Relaxed surfaces of AlSiNi6 (Fm-3m)

Miller indices refer to the conventional cell with roughly a = 7.0 Å. A slab's termination, or an adsorbate's site, needn't be the most stable one. Unless it was free, the lattice is the bulk crystal's, which may come from another functional.

A (111) slab with H added as an adsorbate (Al9HNi54Si9, net moment 14.2 μB), relaxed in r2SCAN with the first 36 atoms held:
73
Lattice="0 8.5583 0 -7.4117 4.2792 0 0 0 24.0661" pbc="T T F"
Al 0 0 5.605
Al -2.471 4.279 5.605
Al -4.941 8.558 5.605
Ni -3.721 2.149 5.816
Ni -1.22 2.149 5.816
Ni -4.941 4.261 5.816
Ni 0 4.261 5.816
Ni -6.192 6.428 5.816
Ni -3.69 6.428 5.816
Ni -1.251 6.428 5.816
Ni -2.471 8.54 5.816
Ni -6.161 10.707 5.816
Ni -1.225 0.707 7.755
Si -4.941 2.853 7.793
Ni -2.471 2.865 7.755
Si 0 2.853 7.793
Ni -6.187 4.986 7.755
Ni -3.695 4.986 7.755
Ni -1.246 4.986 7.755
Ni -4.941 7.144 7.755
Si -2.471 7.132 7.793
Ni 0 7.144 7.755
Ni -6.166 9.265 7.755
Ni -3.717 9.265 7.755
Al -2.471 1.426 9.774
Ni 0 1.426 9.774
Ni -6.176 3.566 9.774
Ni -3.706 3.566 9.774
Ni -1.235 3.566 9.774
Al -4.941 5.706 9.774
Ni -2.471 5.706 9.774
Al 0 5.706 9.774
Ni -6.176 7.845 9.774
Ni -3.706 7.845 9.774
Ni -1.235 7.845 9.774
Ni -4.941 9.985 9.774
Si 0 0.003 11.776
Ni -1.233 2.141 11.803
Ni -4.94 4.279 11.797
Si -2.468 4.277 11.776
Ni 0 4.276 11.803
Ni -6.179 6.42 11.803
Ni -3.705 6.418 11.797
Ni -1.235 6.42 11.797
Si -4.944 8.557 11.776
Ni -2.471 8.558 11.797
Ni -6.177 10.699 11.797
Ni -3.707 10.697 11.797
Ni -1.224 0.709 13.809
Al -4.941 2.853 13.822
Ni -2.468 2.864 13.809
Ni -6.187 4.989 13.809
Ni -3.699 4.988 13.795
Ni -1.244 4.985 13.809
Ni -4.943 7.143 13.809
Al -2.471 7.132 13.822
Ni 0 7.14 13.795
Ni -6.168 9.264 13.809
Ni -3.713 9.268 13.795
Al 0 2.853 13.855
Si -4.937 5.703 15.727
Si 0 5.711 15.727
Si -2.475 9.982 15.727
Ni -3.706 3.574 15.809
Ni -2.477 5.701 15.809
Ni -1.228 7.841 15.809
Ni -3.706 7.853 15.809
Ni -4.934 9.981 15.809
Ni -6.183 12.12 15.809
Ni 0 1.435 15.867
Ni -1.228 3.562 15.867
Ni -6.184 7.841 15.867
H 0 2.853 16.814

A (111) slab with H added as an adsorbate (Al9HNi54Si9, net moment 14.6 μB), relaxed in r2SCAN with the first 36 atoms held:
73
Lattice="0 8.5583 0 -7.4117 4.2792 0 0 0 24.0661" pbc="T T F"
Si -2.471 1.426 5.819
Ni 0 1.424 5.752
Ni -6.178 3.567 5.752
Ni -3.704 3.567 5.752
Ni -1.237 3.567 5.752
Si -4.941 5.706 5.819
Ni -2.471 5.703 5.752
Si 0 5.706 5.819
Ni -6.174 7.846 5.752
Ni -3.708 7.846 5.752
Ni -1.233 7.846 5.752
Ni -4.941 9.982 5.752
Al -4.941 2.853 7.747
Al 0 2.853 7.747
Al -2.471 7.132 7.747
Ni -1.229 0.71 7.763
Ni -2.471 2.86 7.763
Ni -6.182 4.989 7.763
Ni -3.7 4.989 7.763
Ni -1.241 4.989 7.763
Ni -4.941 7.139 7.763
Ni 0 7.139 7.763
Ni -6.171 9.268 7.763
Ni -3.712 9.268 7.763
Si 0 0 9.774
Ni -3.706 2.14 9.774
Ni -1.235 2.14 9.774
Ni -4.941 4.279 9.774
Si -2.471 4.279 9.774
Ni 0 4.279 9.774
Ni -6.176 6.419 9.774
Ni -3.706 6.419 9.774
Ni -1.235 6.419 9.774
Si -4.941 8.558 9.774
Ni -2.471 8.558 9.774
Ni -6.176 10.698 9.774
Al -2.472 1.427 11.808
Ni 0.001 1.426 11.79
Ni -6.175 3.565 11.79
Ni -3.708 3.565 11.79
Ni -1.235 3.565 11.79
Al -4.941 5.704 11.808
Ni -2.471 5.706 11.79
Ni -6.177 7.846 11.79
Ni -3.706 7.846 11.79
Ni -1.235 7.845 11.79
Al -7.41 9.986 11.808
Ni -4.941 9.987 11.79
Ni -1.221 0.705 13.807
Si -4.941 2.853 13.795
Ni -2.475 2.862 13.819
Si 0 2.853 13.77
Ni -6.183 4.984 13.819
Ni -3.7 4.984 13.819
Ni -1.249 4.984 13.807
Ni -4.941 7.148 13.807
Si -2.471 7.132 13.77
Ni -6.166 9.27 13.819
Ni -3.716 9.27 13.819
Ni -7.408 11.421 13.819
Ni -1.216 2.14 15.743
Ni -0.01 4.262 15.743
Ni -6.186 6.436 15.743
Ni -3.696 6.436 15.743
Ni -1.255 6.419 15.743
Ni -2.461 8.541 15.743
Ni -3.726 2.151 15.796
Ni -4.941 4.256 15.796
Ni -6.156 10.71 15.796
Al -7.41 4.278 15.951
Al -2.472 4.278 15.951
Al -4.941 8.56 15.951
H -4.941 2.853 16.768

A (111) slab with S added as an adsorbate (Al9Ni54SSi9, net moment 15 μB), relaxed in r2SCAN with the first 36 atoms held:
73
Lattice="0 8.5583 0 -7.4117 4.2792 0 0 0 24.0661" pbc="T T F"
Si -2.471 1.426 5.819
Ni 0 1.424 5.752
Ni -6.178 3.567 5.752
Ni -3.704 3.567 5.752
Ni -1.237 3.567 5.752
Si -4.941 5.706 5.819
Ni -2.471 5.703 5.752
Si 0 5.706 5.819
Ni -6.174 7.846 5.752
Ni -3.708 7.846 5.752
Ni -1.233 7.846 5.752
Ni -4.941 9.982 5.752
Al -4.941 2.853 7.747
Al 0 2.853 7.747
Al -2.471 7.132 7.747
Ni -1.229 0.71 7.763
Ni -2.471 2.86 7.763
Ni -6.182 4.989 7.763
Ni -3.7 4.989 7.763
Ni -1.241 4.989 7.763
Ni -4.941 7.139 7.763
Ni 0 7.139 7.763
Ni -6.171 9.268 7.763
Ni -3.712 9.268 7.763
Si 0 0 9.774
Ni -3.706 2.14 9.774
Ni -1.235 2.14 9.774
Ni -4.941 4.279 9.774
Si -2.471 4.279 9.774
Ni 0 4.279 9.774
Ni -6.176 6.419 9.774
Ni -3.706 6.419 9.774
Ni -1.235 6.419 9.774
Si -4.941 8.558 9.774
Ni -2.471 8.558 9.774
Ni -6.176 10.698 9.774
Al -2.468 1.428 11.807
Ni 0 1.428 11.791
Ni -3.707 3.566 11.787
Ni -1.234 3.565 11.791
Al -4.944 5.707 11.807
Ni -2.471 5.706 11.787
Al 0 5.702 11.807
Ni -6.178 7.844 11.791
Ni -3.705 7.846 11.787
Ni -1.235 7.844 11.787
Ni -4.94 9.985 11.787
Ni -6.176 12.123 11.787
Ni -1.225 0.718 13.82
Si -4.941 2.853 13.768
Ni -2.461 2.859 13.82
Si 0 2.853 13.837
Ni -6.187 4.998 13.82
Ni -3.689 4.983 13.804
Ni -1.236 4.981 13.82
Ni -4.951 7.139 13.82
Si -2.471 7.132 13.768
Ni 0 7.151 13.804
Ni -6.176 9.26 13.82
Ni -3.723 9.262 13.804
Ni -4.926 4.26 15.746
Ni -3.682 6.415 15.746
Ni -1.245 6.442 15.746
Ni -2.486 8.539 15.746
Ni -6.168 10.721 15.746
Ni -3.73 10.694 15.746
Ni -1.247 2.133 15.848
Ni 0 4.292 15.848
Ni -6.166 6.412 15.848
Al -2.473 4.28 15.944
Al -4.94 8.559 15.944
Al 0 8.556 15.944
S 0 2.853 17.467

A (111) slab with S added as an adsorbate (Al9Ni54SSi9, net moment 14.8 μB), relaxed in r2SCAN with the first 36 atoms held:
73
Lattice="0 8.5583 0 -7.4117 4.2792 0 0 0 24.0661" pbc="T T F"
Al 0 0 5.605
Al -2.471 4.279 5.605
Al -4.941 8.558 5.605
Ni -3.721 2.149 5.816
Ni -1.22 2.149 5.816
Ni -4.941 4.261 5.816
Ni 0 4.261 5.816
Ni -6.192 6.428 5.816
Ni -3.69 6.428 5.816
Ni -1.251 6.428 5.816
Ni -2.471 8.54 5.816
Ni -6.161 10.707 5.816
Ni -1.225 0.707 7.755
Si -4.941 2.853 7.793
Ni -2.471 2.865 7.755
Si 0 2.853 7.793
Ni -6.187 4.986 7.755
Ni -3.695 4.986 7.755
Ni -1.246 4.986 7.755
Ni -4.941 7.144 7.755
Si -2.471 7.132 7.793
Ni 0 7.144 7.755
Ni -6.166 9.265 7.755
Ni -3.717 9.265 7.755
Al -2.471 1.426 9.774
Ni 0 1.426 9.774
Ni -6.176 3.566 9.774
Ni -3.706 3.566 9.774
Ni -1.235 3.566 9.774
Al -4.941 5.706 9.774
Ni -2.471 5.706 9.774
Al 0 5.706 9.774
Ni -6.176 7.845 9.774
Ni -3.706 7.845 9.774
Ni -1.235 7.845 9.774
Ni -4.941 9.985 9.774
Ni -3.711 2.143 11.812
Ni -1.235 2.14 11.794
Si -7.408 4.277 11.769
Ni -4.941 4.273 11.812
Si -2.475 4.277 11.769
Ni 0 4.279 11.794
Ni -6.177 6.419 11.794
Ni -3.705 6.419 11.794
Ni -1.235 6.419 11.794
Si -4.941 8.563 11.769
Ni -2.471 8.558 11.794
Ni -6.171 10.701 11.812
Ni -1.22 0.705 13.783
Ni -2.478 2.862 13.814
Al 0 2.853 13.82
Ni -6.181 4.982 13.814
Ni -3.701 4.982 13.814
Ni -1.25 4.984 13.783
Ni -4.941 7.149 13.783
Al -2.471 7.132 13.82
Ni -6.165 9.273 13.814
Ni -3.718 9.273 13.814
Ni -7.405 11.42 13.814
Al -4.941 2.853 13.902
Si -2.442 1.41 15.7
Si -4.941 5.739 15.7
Si -0.029 5.689 15.7
Ni -0.004 1.422 15.812
Ni -1.237 3.572 15.812
Ni -2.466 5.701 15.812
Ni -6.171 7.843 15.812
Ni -3.712 7.843 15.812
Ni -1.234 7.851 15.812
Ni -6.197 3.578 15.932
Ni -3.685 3.578 15.932
Ni -4.941 9.961 15.932
S -4.941 2.853 17.537
